Relaxed structures: Fm-3m BaO(100) on P21/c Ba2Bi2O5(100)

6 cells of BaO(100) on 2 of Ba2Bi2O5(100), with [011] along [010]; the film is strained by +3.7% and −3.3% in the plane and −0.1% along its normal. The learned potential PET-MAD placed the film on the substrate, for up to three pairs of terminations. DFT then relaxed up to 6 Å on each side of the interface, with the rest of the substrate held and the rest of the film rigid, and the same atoms of each slab alone.

The interface (66 Ba, 24 Bi and 102 O atoms), relaxed in r2SCAN+rVV10:
192
Lattice="0 7.5427 0 -12.1399 0 0 0 0 53.76" pbc="T T F"
O -10.336 7.068 6.974
O -4.266 7.068 6.974
Bi -8.313 6.725 7.378
Bi -2.243 6.725 7.378
Bi -11.16 4.936 7.528
Bi -5.09 4.936 7.528
O -9.311 5.273 8.642
O -3.241 5.273 8.642
O -8.255 0.668 8.796
O -2.185 0.668 8.796
O -11.282 3.203 8.809
O -5.212 3.203 8.809
O -6.393 5.824 8.892
O -0.323 5.824 8.892
Ba -11.044 0.698 9.166
Ba -4.974 0.698 9.166
Ba -7.888 3.17 9.301
Ba -1.819 3.17 9.301
Ba -7.891 6.971 11.117
Ba -1.821 6.971 11.117
Ba -10.939 4.37 11.152
Ba -4.869 4.37 11.152
O -6.407 1.786 11.531
O -0.337 1.786 11.531
O -10.719 6.91 11.522
O -4.649 6.91 11.522
O -9.427 2.034 11.57
O -3.357 2.034 11.57
O -7.741 4.449 11.576
O -1.671 4.449 11.576
Bi -10.626 0.923 12.884
Bi -4.556 0.923 12.884
Bi -7.591 2.849 12.884
Bi -1.521 2.849 12.884
O -8.772 0 13.801
O -2.702 0 13.801
O -11.807 3.771 13.801
O -5.737 3.771 13.801
Bi -9.954 4.694 14.718
Bi -3.883 4.694 14.718
Bi -6.918 6.62 14.718
Bi -0.848 6.62 14.718
O -6.802 0.665 16.04
O -0.732 0.665 16.04
O -9.837 3.107 16.04
O -3.767 3.107 16.04
O -8.121 5.541 16.059
O -2.051 5.541 16.059
O -11.156 5.773 16.059
O -5.086 5.773 16.059
Ba -9.644 0.582 16.445
Ba -3.574 0.582 16.445
Ba -6.609 3.19 16.445
Ba -0.539 3.19 16.445
Ba -9.585 4.353 18.37
Ba -3.514 4.353 18.37
Ba -6.55 6.961 18.37
Ba -0.48 6.961 18.37
O -11.107 1.77 18.757
O -5.037 1.77 18.757
O -8.072 2.001 18.757
O -2.002 2.001 18.757
O -6.356 4.436 18.776
O -0.286 4.436 18.776
O -9.391 6.878 18.776
O -3.321 6.878 18.776
Bi -9.275 0.923 20.098
Bi -3.205 0.923 20.098
Bi -6.24 2.849 20.098
Bi -0.17 2.849 20.098
O -7.421 0 21.015
O -1.351 0 21.015
O -10.456 3.771 21.015
O -4.386 3.771 21.015
Bi -8.602 4.694 21.932
Bi -2.532 4.694 21.932
Bi -11.637 6.62 21.932
Bi -5.567 6.62 21.932
O -11.434 0.688 23.191
O -5.387 0.711 23.206
O -2.359 3.103 23.206
O -8.531 3.153 23.284
O -6.746 5.599 23.335
O -0.695 5.585 23.273
O -3.76 5.721 23.305
O -9.797 5.788 23.279
Ba -8.273 0.633 23.622
Ba -2.249 0.583 23.56
Ba -11.364 3.193 23.636
Ba -5.223 3.197 23.921
Ba -2.098 4.402 25.524
Ba -11.347 7.029 25.477
Ba -5.222 7.057 25.557
O -0.686 1.88 25.699
O -6.93 2.159 25.75
Ba -8.379 4.499 25.665
O -3.687 1.718 25.897
O -1.914 6.855 25.869
O -11.365 4.509 25.97
O -9.921 1.732 26.074
O -8 7.01 26.118
O -4.749 4.813 26.635
Bi -2.061 1.042 27.018
Bi -8.133 1.276 27.158
Bi -11.248 3.009 27.363
Bi -4.42 3.259 27.962
O -2.346 3.428 27.964
O -9.406 3.745 28.016
Ba -1.875 5.675 30.039
O -4.235 3.928 30.067
Ba -9.934 5.552 30.074
O -12.043 0.044 30.311
Ba -1.785 1.924 30.343
Ba -6.108 5.737 30.297
O -3.832 0.146 30.43
Ba -9.935 1.911 30.379
O -11.966 3.878 30.426
O -8.074 0.023 30.474
Ba -6.103 1.813 30.536
O -7.786 3.795 30.649
O -1.952 5.621 32.867
O -10.025 1.876 32.995
O -1.927 1.954 33.007
Ba -12.037 3.818 33.023
Ba -3.949 3.8 32.992
O -10.026 5.688 33.049
O -5.936 5.696 32.959
Ba -12.022 7.497 32.958
Ba -3.881 7.529 33.003
O -5.945 1.911 33.064
Ba -8.022 3.818 33.122
Ba -8.054 7.506 33.096
O -12.038 0.013 35.798
O -7.991 0.013 35.798
O -3.944 0.013 35.798
Ba -10.014 1.899 35.798
Ba -5.968 1.899 35.798
Ba -1.921 1.899 35.798
O -12.038 3.784 35.798
O -7.991 3.784 35.798
O -3.944 3.784 35.798
Ba -10.014 5.67 35.798
Ba -5.968 5.67 35.798
Ba -1.921 5.67 35.798
Ba -12.038 0.013 38.555
Ba -7.991 0.013 38.555
Ba -3.944 0.013 38.555
O -10.014 1.899 38.555
O -5.968 1.899 38.555
O -1.921 1.899 38.555
Ba -12.038 3.784 38.555
Ba -7.991 3.784 38.555
Ba -3.944 3.784 38.555
O -10.014 5.67 38.555
O -5.968 5.67 38.555
O -1.921 5.67 38.555
O -12.038 0.013 41.311
O -7.991 0.013 41.311
O -3.944 0.013 41.311
Ba -10.014 1.899 41.311
Ba -5.968 1.899 41.311
Ba -1.921 1.899 41.311
O -12.038 3.784 41.311
O -7.991 3.784 41.311
O -3.944 3.784 41.311
Ba -10.014 5.67 41.311
Ba -5.968 5.67 41.311
Ba -1.921 5.67 41.311
Ba -12.036 0.019 44.083
Ba -7.989 0.019 44.083
Ba -3.942 0.019 44.083
O -10.023 1.906 44.144
O -5.976 1.906 44.144
O -1.93 1.906 44.144
Ba -12.036 3.79 44.083
Ba -7.989 3.79 44.083
Ba -3.942 3.79 44.083
O -10.023 5.677 44.144
O -5.976 5.677 44.144
O -1.93 5.677 44.144
O -12.043 0.007 46.664
O -7.996 0.007 46.664
O -3.949 0.007 46.664
O -12.043 3.778 46.664
O -7.996 3.778 46.664
O -3.949 3.778 46.664
Ba -10.016 1.899 46.801
Ba -5.969 1.899 46.801
Ba -1.923 1.899 46.801
Ba -10.016 5.67 46.801
Ba -5.969 5.67 46.801
Ba -1.923 5.67 46.801

The strained slab of Fm-3m BaO(100) alone (42 Ba and 42 O atoms), relaxed in r2SCAN+rVV10:
84
Lattice="0 7.5427 0 -12.1399 0 0 0 0 30.24" pbc="T T F"
Ba -10.032 1.898 6.884
Ba -5.987 1.898 6.885
Ba -1.94 1.898 6.885
Ba -10.037 5.67 6.884
Ba -5.99 5.669 6.885
Ba -1.945 5.669 6.883
O -12.074 0.01 7.021
O -8.027 0.01 7.02
O -3.98 0.009 7.02
O -12.074 3.782 7.02
O -8.028 3.781 7.02
O -3.981 3.781 7.02
O -10.037 1.897 9.52
O -5.99 1.896 9.519
O -1.944 1.897 9.52
O -10.037 5.668 9.52
O -5.991 5.667 9.52
O -1.945 5.668 9.52
Ba -12.06 0.012 9.6
Ba -8.014 0.012 9.6
Ba -3.966 0.013 9.6
Ba -12.06 3.783 9.6
Ba -8.014 3.784 9.601
Ba -3.967 3.785 9.601
O -12.06 0.011 12.371
O -8.013 0.011 12.371
O -3.966 0.011 12.371
Ba -10.036 1.897 12.371
Ba -5.99 1.897 12.371
Ba -1.943 1.897 12.371
O -12.06 3.782 12.371
O -8.013 3.782 12.371
O -3.966 3.782 12.371
Ba -10.036 5.668 12.371
Ba -5.99 5.668 12.371
Ba -1.943 5.668 12.371
Ba -12.06 0.011 15.127
Ba -8.013 0.011 15.127
Ba -3.966 0.011 15.127
O -10.036 1.897 15.127
O -5.99 1.897 15.127
O -1.943 1.897 15.127
Ba -12.06 3.782 15.127
Ba -8.013 3.782 15.127
Ba -3.966 3.782 15.127
O -10.036 5.668 15.127
O -5.99 5.668 15.127
O -1.943 5.668 15.127
O -12.06 0.011 17.883
O -8.013 0.011 17.883
O -3.966 0.011 17.883
Ba -10.036 1.897 17.883
Ba -5.99 1.897 17.883
Ba -1.943 1.897 17.883
O -12.06 3.782 17.883
O -8.013 3.782 17.883
O -3.966 3.782 17.883
Ba -10.036 5.668 17.883
Ba -5.99 5.668 17.883
Ba -1.943 5.668 17.883
Ba -12.058 0.017 20.655
Ba -8.011 0.017 20.655
Ba -3.964 0.017 20.655
O -10.045 1.904 20.716
O -5.998 1.904 20.716
O -1.951 1.904 20.716
Ba -12.058 3.788 20.655
Ba -8.011 3.788 20.655
Ba -3.964 3.788 20.655
O -10.045 5.675 20.716
O -5.998 5.675 20.716
O -1.951 5.675 20.716
O -12.064 0.004 23.236
O -8.018 0.004 23.236
O -3.971 0.004 23.236
O -12.064 3.776 23.236
O -8.018 3.776 23.236
O -3.971 3.776 23.236
Ba -10.038 1.896 23.374
Ba -5.991 1.896 23.374
Ba -1.944 1.896 23.374
Ba -10.038 5.668 23.374
Ba -5.991 5.668 23.374
Ba -1.944 5.668 23.374
